Relaxed structures: I4/mcm Nb5Si3(100) on P42/nmc ZrO2(001)

1 cell of Nb5Si3(100) on 4 of ZrO2(001), with [001] along [110]; the film is strained by +1.4% and +0.7% in the plane and −0.4% along its normal. The learned potential PET-MAD placed the film on the substrate, for up to three pairs of terminations. DFT then relaxed up to 6 Å on each side of the interface, with the rest of the substrate held and the rest of the film rigid, and the same atoms of each slab alone.

The interface (30 Nb, 56 O, 18 Si and 28 Zr atoms), relaxed in r2SCAN+rVV10:
132
Lattice="3.5958 3.5958 0 -7.1917 7.1917 0 0 0 46.08" pbc="T T F"
O -1.817 3.603 6.698
O 1.779 3.603 6.698
O -5.412 7.199 6.698
O -1.817 7.199 6.698
Zr 1.781 1.804 7.646
Zr -1.815 5.4 7.646
Zr 1.781 5.4 7.646
Zr -1.815 8.995 7.646
O -0.016 1.808 8.583
O -3.612 5.404 8.583
O -0.016 5.404 8.583
O -3.612 9 8.583
O -1.815 3.605 9.315
O 1.781 3.605 9.315
O -5.41 7.201 9.315
O -1.815 7.201 9.315
Zr -0.019 3.597 10.285
Zr 3.577 3.597 10.285
Zr -3.615 7.193 10.285
Zr -0.019 7.193 10.285
O -0.007 1.799 11.291
O -3.602 5.395 11.291
O -0.006 5.395 11.291
O -3.602 8.991 11.291
O -1.799 3.596 11.895
O 1.796 3.596 11.895
O -5.395 7.192 11.895
O -1.799 7.192 11.895
Zr -1.798 1.798 12.905
Zr 1.798 1.798 12.905
Zr -5.394 5.394 12.905
Zr -1.798 5.394 12.905
O 0 1.798 13.946
O -3.596 5.394 13.946
O 0 5.394 13.946
O -3.596 8.99 13.946
O -1.798 3.596 14.464
O 1.798 3.596 14.464
O -5.394 7.192 14.464
O -1.798 7.192 14.464
Zr 0 0 15.505
Zr -3.596 3.596 15.505
Zr 0 3.596 15.505
Zr -3.596 7.192 15.505
O 0 1.798 16.547
O -3.596 5.394 16.547
O 0 5.394 16.547
O -3.596 8.99 16.547
O -1.798 3.596 17.065
O 1.798 3.596 17.065
O -5.394 7.192 17.065
O -1.798 7.192 17.065
Zr -1.798 1.798 18.106
Zr 1.798 1.798 18.106
Zr -5.394 5.394 18.106
Zr -1.798 5.394 18.106
O -0.005 1.787 19.116
O -3.595 5.405 19.148
O -0.005 5.398 19.146
O -3.596 9.007 19.116
O -1.797 3.611 19.694
O 1.79 3.601 19.696
O -5.393 7.2 19.689
O -1.803 7.196 19.699
Zr 0.001 0.014 20.691
Zr -3.595 3.613 20.696
Zr 0.007 3.663 20.737
Zr -3.61 7.153 20.735
O -0.052 1.823 21.674
O -3.611 8.989 21.675
O -3.72 5.35 21.758
O 0.064 5.468 21.754
O -5.38 7.19 22.338
O 1.698 3.625 22.352
O -1.765 3.696 22.351
O -1.905 7.122 22.358
Zr 1.757 1.81 23.212
Zr -1.836 1.905 23.275
Zr -1.841 8.914 23.274
Zr -1.842 5.408 23.518
O -0.014 1.421 24.153
O -3.664 9.397 24.153
O 0.022 5.311 24.383
O -3.704 5.518 24.385
Si -1.72 3.403 25.701
Si -1.962 7.422 25.702
Nb 0.319 1.551 26.138
Nb -4.002 9.275 26.138
Nb -3.355 5.167 26.532
Nb -0.328 5.659 26.531
Si 1.514 3.827 27.204
Si -5.199 6.999 27.205
Nb -1.141 2.944 28.144
Nb -2.546 7.882 28.144
Si -1.844 5.413 28.814
Si -0.046 7.211 28.788
Nb 1.752 1.817 28.919
Nb 3.55 3.615 28.906
Nb 0.623 4.758 29.61
Nb -4.311 6.068 29.611
Si -0.333 2.104 30.52
Si -3.356 8.723 30.521
Nb -2.192 3.962 31.042
Nb -1.497 6.864 31.041
Nb 2.098 3.27 31.656
Nb -5.788 7.557 31.656
Si 0.234 5.133 32.206
Si -3.927 5.691 32.208
Nb -0.72 2.49 33.084
Nb -2.972 8.338 33.086
Si 1.752 1.819 33.846
Si 3.548 3.618 33.847
Nb -1.846 5.414 33.847
Nb -0.046 7.211 33.848
Nb 1.079 4.288 34.61
Nb -4.771 6.542 34.608
Si -1.57 3.339 35.499
Si -2.122 7.485 35.5
Nb 0.303 1.469 36.019
Nb -3.991 9.359 36.017
Nb -3.283 5.062 36.696
Nb -0.399 5.772 36.697
Si 1.474 3.895 37.141
Si -5.159 6.933 37.14
Nb -1.177 2.956 38.081
Nb -2.502 7.877 38.082
Nb 1.748 1.819 38.753
Nb 3.553 3.617 38.756
Si -1.84 5.416 38.985
Si -0.043 7.217 38.98
Nb 0.708 4.668 39.394
Nb -4.392 6.17 39.395

The strained slab of I4/mcm Nb5Si3(100) alone (30 Nb and 18 Si atoms), relaxed in r2SCAN+rVV10:
48
Lattice="3.5958 3.5958 0 -7.1917 7.1917 0 0 0 26.88" pbc="T T F"
Si -1.658 3.422 6.504
Si -2.059 7.418 6.504
Nb 0.185 1.578 7.182
Nb -3.901 9.26 7.181
Nb -3.335 5.099 7.527
Nb -0.381 5.741 7.526
Si 1.498 3.861 8.128
Si -5.214 6.977 8.127
Nb -1.148 2.912 9.051
Nb -2.568 7.928 9.051
Si -1.858 5.419 9.726
Si -0.06 7.217 9.726
Nb 1.738 1.823 9.824
Nb 3.536 3.621 9.824
Nb 0.606 4.753 10.555
Nb -4.322 6.086 10.556
Si -0.344 2.108 11.443
Si -3.373 8.731 11.444
Nb -2.205 3.968 11.97
Nb -1.511 6.87 11.969
Nb 2.085 3.276 12.584
Nb -5.802 7.564 12.584
Si 0.22 5.14 13.133
Si -3.941 5.697 13.135
Nb -0.733 2.496 14.011
Nb -2.986 8.345 14.013
Si 1.738 1.825 14.774
Si 3.534 3.624 14.774
Nb -1.86 5.42 14.774
Nb -0.06 7.218 14.776
Nb 1.065 4.294 15.537
Nb -4.785 6.548 15.535
Si -1.584 3.345 16.427
Si -2.135 7.491 16.428
Nb 0.289 1.475 16.946
Nb -4.005 9.365 16.945
Nb -3.296 5.069 17.624
Nb -0.413 5.778 17.624
Si 1.461 3.901 18.068
Si -5.173 6.939 18.067
Nb -1.19 2.962 19.008
Nb -2.515 7.883 19.009
Nb 1.734 1.826 19.68
Nb 3.54 3.623 19.683
Si -1.854 5.422 19.912
Si -0.056 7.223 19.908
Nb 0.695 4.674 20.322
Nb -4.406 6.176 20.323

The interface (30 Nb, 56 O, 18 Si and 28 Zr atoms), relaxed in r2SCAN+rVV10:
132
Lattice="3.5958 3.5958 0 -7.1917 7.1917 0 0 0 46.08" pbc="T T F"
O -1.817 3.603 6.604
O 1.779 3.603 6.604
O -5.412 7.199 6.604
O -1.817 7.199 6.604
Zr 1.781 1.804 7.551
Zr -1.815 5.4 7.551
Zr 1.781 5.4 7.551
Zr -1.815 8.995 7.551
O -0.016 1.808 8.489
O -3.612 5.404 8.489
O -0.016 5.404 8.489
O -3.612 9 8.489
O -1.815 3.605 9.221
O 1.781 3.605 9.221
O -5.41 7.201 9.221
O -1.815 7.201 9.221
Zr -0.019 3.597 10.191
Zr 3.577 3.597 10.191
Zr -3.615 7.193 10.191
Zr -0.019 7.193 10.191
O -0.007 1.799 11.196
O -3.602 5.395 11.196
O -0.006 5.395 11.196
O -3.602 8.991 11.196
O -1.799 3.596 11.801
O 1.796 3.596 11.801
O -5.395 7.192 11.801
O -1.799 7.192 11.801
Zr -1.798 1.798 12.81
Zr 1.798 1.798 12.81
Zr -5.394 5.394 12.81
Zr -1.798 5.394 12.81
O 0 1.798 13.851
O -3.596 5.394 13.851
O 0 5.394 13.851
O -3.596 8.99 13.851
O -1.798 3.596 14.37
O 1.798 3.596 14.37
O -5.394 7.192 14.37
O -1.798 7.192 14.37
Zr 0 0 15.411
Zr -3.596 3.596 15.411
Zr 0 3.596 15.411
Zr -3.596 7.192 15.411
O 0 1.798 16.452
O -3.596 5.394 16.452
O 0 5.394 16.452
O -3.596 8.99 16.452
O -1.798 3.596 16.971
O 1.798 3.596 16.971
O -5.394 7.192 16.971
O -1.798 7.192 16.971
Zr -1.798 1.798 18.012
Zr 1.798 1.798 18.012
Zr -5.394 5.394 18.012
Zr -1.798 5.394 18.012
O 0.032 2.028 18.989
O -0.022 5.285 18.988
O -3.589 5.529 19.023
O -3.611 8.944 19.066
O -1.856 3.617 19.605
O 1.895 3.691 19.615
O -5.492 7.17 19.632
O -1.708 7.354 19.659
Zr 0.015 3.646 20.548
Zr -3.612 7.226 20.476
Zr -3.531 3.828 20.741
Zr -3.627 10.6 20.782
O 0.146 5.53 21.52
O -2.994 5.643 21.515
O -0.017 1.744 21.596
O -3.917 8.779 21.692
O 1.699 3.508 22.229
O -1.568 3.746 22.299
O -5.781 6.983 22.464
O -1.176 7.546 22.595
Zr -1.767 1.83 22.909
Zr 1.662 1.68 23.215
Zr -1.676 5.648 23.264
Zr -5.286 5.498 23.84
O -3.521 6.552 23.781
O 0.217 5.432 24.099
O -3.75 9.273 24.303
O -0.444 1.521 24.521
Nb -3.531 7.494 25.634
Nb -2.223 2.438 25.756
Nb 2.812 3.104 26.052
Si -2.786 4.969 26.229
Nb 0.758 1.609 26.293
Si -1.067 6.888 26.261
Nb -0.345 4.38 27.141
Nb -5.229 5.765 27.145
Si -1.244 1.674 28
Si -4.315 8.422 27.968
Nb -3.15 3.594 28.496
Nb -2.459 6.484 28.476
Nb 1.145 2.92 29.117
Nb -6.704 7.18 29.113
Si -0.715 4.766 29.673
Si -4.861 5.322 29.681
Nb -3.899 7.981 30.544
Nb -1.653 2.135 30.552
Si 0.815 1.456 31.306
Si 2.611 3.254 31.307
Nb -2.783 5.051 31.307
Nb -0.983 6.848 31.308
Nb 0.141 3.924 32.07
Nb -5.708 6.179 32.068
Si -2.5 2.973 32.947
Si -3.064 7.127 32.947
Nb -0.636 1.107 33.497
Nb -4.927 8.992 33.498
Nb -4.232 4.705 34.112
Nb -1.332 5.396 34.112
Si 0.534 3.528 34.64
Si -6.103 6.567 34.64
Nb -2.095 2.565 35.524
Nb -3.47 7.535 35.522
Nb 0.813 1.454 36.276
Nb 2.609 3.253 36.276
Si -2.783 5.05 36.324
Si -0.983 6.848 36.324
Nb -0.279 4.346 36.997
Nb -5.287 5.753 36.999
Si -1.224 1.693 37.976
Si -4.338 8.401 37.969
Nb -3.082 3.554 38.498
Nb -2.48 6.546 38.499
Nb 1.06 3.012 38.912
Nb -6.626 7.085 38.912
Si -0.777 4.847 39.523
Si -4.783 5.255 39.523

The strained slab of I4/mcm Nb5Si3(100) alone (30 Nb and 18 Si atoms), relaxed in r2SCAN+rVV10:
48
Lattice="3.5958 3.5958 0 -7.1917 7.1917 0 0 0 26.88" pbc="T T F"
Nb -2.044 2.579 6.546
Nb -3.508 7.638 6.546
Si -2.775 5.109 6.984
Si -0.978 6.906 6.986
Nb 0.819 1.512 7.225
Nb 2.617 3.309 7.222
Nb -0.315 4.444 7.845
Nb -5.237 5.772 7.845
Si -1.265 1.799 8.822
Si -4.287 8.417 8.823
Nb -3.131 3.665 9.251
Nb -2.421 6.55 9.251
Nb 1.179 2.951 9.932
Nb -6.731 7.265 9.933
Si -0.693 4.821 10.433
Si -4.861 5.393 10.433
Nb -1.658 2.191 11.361
Nb -3.895 8.024 11.361
Si 0.82 1.513 12.1
Si 2.616 3.311 12.101
Nb -2.778 5.107 12.101
Nb -0.978 6.905 12.102
Nb 0.147 3.981 12.864
Nb -5.703 6.235 12.862
Si -2.494 3.029 13.741
Si -3.058 7.183 13.741
Nb -0.631 1.163 14.291
Nb -4.921 9.049 14.292
Nb -4.227 4.761 14.906
Nb -1.326 5.453 14.906
Si 0.539 3.584 15.433
Si -6.097 6.623 15.434
Nb -2.089 2.621 16.318
Nb -3.465 7.592 16.315
Nb 0.819 1.51 17.07
Nb 2.614 3.309 17.07
Si -2.777 5.106 17.118
Si -0.978 6.904 17.117
Nb -0.273 4.403 17.791
Nb -5.281 5.809 17.792
Si -1.219 1.75 18.77
Si -4.333 8.458 18.763
Nb -3.077 3.61 19.292
Nb -2.474 6.603 19.293
Nb 1.065 3.068 19.706
Nb -6.62 7.142 19.706
Si -0.771 4.903 20.317
Si -4.777 5.312 20.317

The interface (30 Nb, 56 O, 18 Si and 28 Zr atoms), relaxed in r2SCAN+rVV10:
132
Lattice="3.5958 3.5958 0 -7.1917 7.1917 0 0 0 48" pbc="T T F"
O -1.817 3.603 7.249
O 1.779 3.603 7.249
O -5.412 7.199 7.249
O -1.817 7.199 7.249
Zr 1.781 1.804 8.197
Zr -1.815 5.4 8.197
Zr 1.781 5.4 8.197
Zr -1.815 8.995 8.197
O -0.016 1.808 9.134
O -3.612 5.404 9.134
O -0.016 5.404 9.134
O -3.612 9 9.134
O -1.815 3.605 9.866
O 1.781 3.605 9.866
O -5.41 7.201 9.866
O -1.815 7.201 9.866
Zr -0.019 3.597 10.836
Zr 3.577 3.597 10.836
Zr -3.615 7.193 10.836
Zr -0.019 7.193 10.836
O -0.007 1.799 11.841
O -3.602 5.395 11.841
O -0.006 5.395 11.841
O -3.602 8.991 11.841
O -1.799 3.596 12.446
O 1.796 3.596 12.446
O -5.395 7.192 12.446
O -1.799 7.192 12.446
Zr -1.798 1.798 13.456
Zr 1.798 1.798 13.456
Zr -5.394 5.394 13.456
Zr -1.798 5.394 13.456
O 0 1.798 14.497
O -3.596 5.394 14.497
O 0 5.394 14.497
O -3.596 8.99 14.497
O -1.798 3.596 15.015
O 1.798 3.596 15.015
O -5.394 7.192 15.015
O -1.798 7.192 15.015
Zr 0 0 16.056
Zr -3.596 3.596 16.056
Zr 0 3.596 16.056
Zr -3.596 7.192 16.056
O 0 1.798 17.097
O -3.596 5.394 17.097
O 0 5.394 17.097
O -3.596 8.99 17.097
O -1.798 3.596 17.616
O 1.798 3.596 17.616
O -5.394 7.192 17.616
O -1.798 7.192 17.616
Zr -1.798 1.798 18.657
Zr 1.798 1.798 18.657
Zr -5.394 5.394 18.657
Zr -1.798 5.394 18.657
O -3.596 5.378 19.643
O 0.005 1.763 19.683
O 0.001 5.409 19.662
O -3.605 9.019 19.698
O -1.792 3.574 20.234
O 1.764 3.609 20.308
O -5.391 7.182 20.28
O -1.825 7.227 20.258
Zr -3.585 3.607 21.222
Zr 0.007 0.012 21.253
Zr -0.034 3.621 21.314
Zr -3.588 7.233 21.298
O -3.549 5.399 22.164
O -0.325 5.438 22.175
O -0.087 1.776 22.294
O -3.829 9.047 22.308
O -1.885 3.521 22.935
O -5.534 7.135 23.021
O -2.064 7.316 22.991
O 1.527 3.688 23.064
Zr -1.959 5.415 23.743
Zr 1.621 1.811 23.897
Zr -1.781 1.827 24.033
Zr -2.178 9.016 24.059
O -3.801 5.163 24.672
O -0.132 5.713 24.683
O -0.049 1.802 24.955
O -3.915 9.003 24.974
Nb -3.434 5.097 26.601
Nb -0.517 5.756 26.609
Si 1.296 4.027 27.205
Si -5.261 6.817 27.201
Nb -1.277 3.003 27.931
Nb -2.683 7.85 27.927
Nb 1.615 1.828 28.696
Nb 3.413 3.626 28.727
Si -1.981 5.427 28.777
Si -0.183 7.225 28.761
Nb 0.462 4.795 29.576
Nb -4.423 6.058 29.574
Si -0.456 2.119 30.355
Si -3.507 8.73 30.355
Nb -2.325 3.968 30.95
Nb -1.638 6.884 30.95
Nb 1.972 3.272 31.527
Nb -5.936 7.577 31.528
Si 0.097 5.145 32.1
Si -4.064 5.702 32.102
Nb -0.857 2.501 32.978
Nb -3.109 8.35 32.98
Si 1.615 1.831 33.74
Si 3.411 3.629 33.741
Nb -1.983 5.426 33.741
Nb -0.183 7.223 33.742
Nb 0.941 4.299 34.504
Nb -4.908 6.553 34.502
Si -1.7 3.347 35.381
Si -2.264 7.501 35.38
Nb 0.167 1.481 35.948
Nb -4.128 9.372 35.946
Nb -3.44 5.091 36.519
Nb -0.518 5.764 36.522
Si 1.334 3.907 37.13
Si -5.298 6.941 37.128
Nb -1.329 2.981 37.894
Nb -2.632 7.877 37.894
Si -1.98 5.428 38.663
Si -0.181 7.227 38.665
Nb 1.615 1.828 38.789
Nb 3.412 3.629 38.791
Nb 0.459 4.79 39.54
Nb -4.419 6.067 39.541
Si -0.58 2.225 40.303
Si -3.387 8.627 40.306
Nb -2.364 4.014 40.747
Nb -1.597 6.839 40.749

The strained slab of I4/mcm Nb5Si3(100) alone (30 Nb and 18 Si atoms), relaxed in r2SCAN+rVV10:
48
Lattice="3.5958 3.5958 0 -7.1917 7.1917 0 0 0 28" pbc="T T F"
Nb -3.446 5.069 6.982
Nb -0.555 5.776 6.982
Si 1.218 4.003 7.44
Si -5.217 6.843 7.44
Nb -1.346 2.972 8.181
Nb -2.652 7.875 8.182
Nb 1.597 1.827 8.945
Nb 3.394 3.625 8.944
Si -2 5.423 9.054
Si -0.202 7.221 9.054
Nb 0.438 4.783 9.836
Nb -4.438 6.063 9.837
Si -0.484 2.11 10.6
Si -3.515 8.736 10.601
Nb -2.34 3.965 11.214
Nb -1.661 6.88 11.213
Nb 1.956 3.265 11.781
Nb -5.956 7.58 11.782
Si 0.08 5.143 12.359
Si -4.082 5.7 12.36
Nb -0.874 2.499 13.237
Nb -3.127 8.348 13.239
Si 1.597 1.829 13.999
Si 3.393 3.627 14
Nb -2.001 5.423 13.999
Nb -0.201 7.221 14.001
Nb 0.924 4.297 14.763
Nb -4.926 6.551 14.761
Si -1.717 3.345 15.64
Si -2.281 7.499 15.639
Nb 0.149 1.478 16.206
Nb -4.146 9.37 16.205
Nb -3.457 5.089 16.778
Nb -0.535 5.762 16.78
Si 1.316 3.905 17.389
Si -5.316 6.939 17.387
Nb -1.346 2.979 18.152
Nb -2.65 7.875 18.153
Si -1.997 5.426 18.922
Si -0.199 7.224 18.924
Nb 1.597 1.826 19.048
Nb 3.395 3.627 19.05
Nb 0.441 4.788 19.799
Nb -4.437 6.065 19.8
Si -0.597 2.223 20.562
Si -3.404 8.625 20.565
Nb -2.381 4.011 21.006
Nb -1.615 6.836 21.008
